Relaxed crystal structures

SrGa2P2 (R-3m), relaxed in HSE06:
{"group": "R-3m", "cell": {"a": 3.92, "c": 25.314}, "sites": [["Sr", "3a", 0, 0, 0], ["Ga", "6c", 0, 0, 0.4516], ["P", "6c", 0, 0, 0.2527]]}

La2GaP (Cmcm), relaxed in HSE06:
{"group": "Cmcm", "cell": {"a": 4.354, "b": 24.666, "c": 4.25}, "sites": [["La", "4c", 0, 0.0697, 0.25], ["La", "4c", 0, 0.3088, 0.25], ["Ga", "4c", 0, 0.4691, 0.25], ["P", "4c", 0, 0.1892, 0.25]]}

CsGaP (Immm), relaxed in HSE06:
{"group": "Immm", "cell": {"a": 3.84, "b": 9.703, "c": 10.819}, "sites": [["Cs", "4i", 0, 0, 0.1918], ["Ga", "4g", 0, 0.3705, 0], ["P", "4h", 0, 0.2612, 0.5]]}
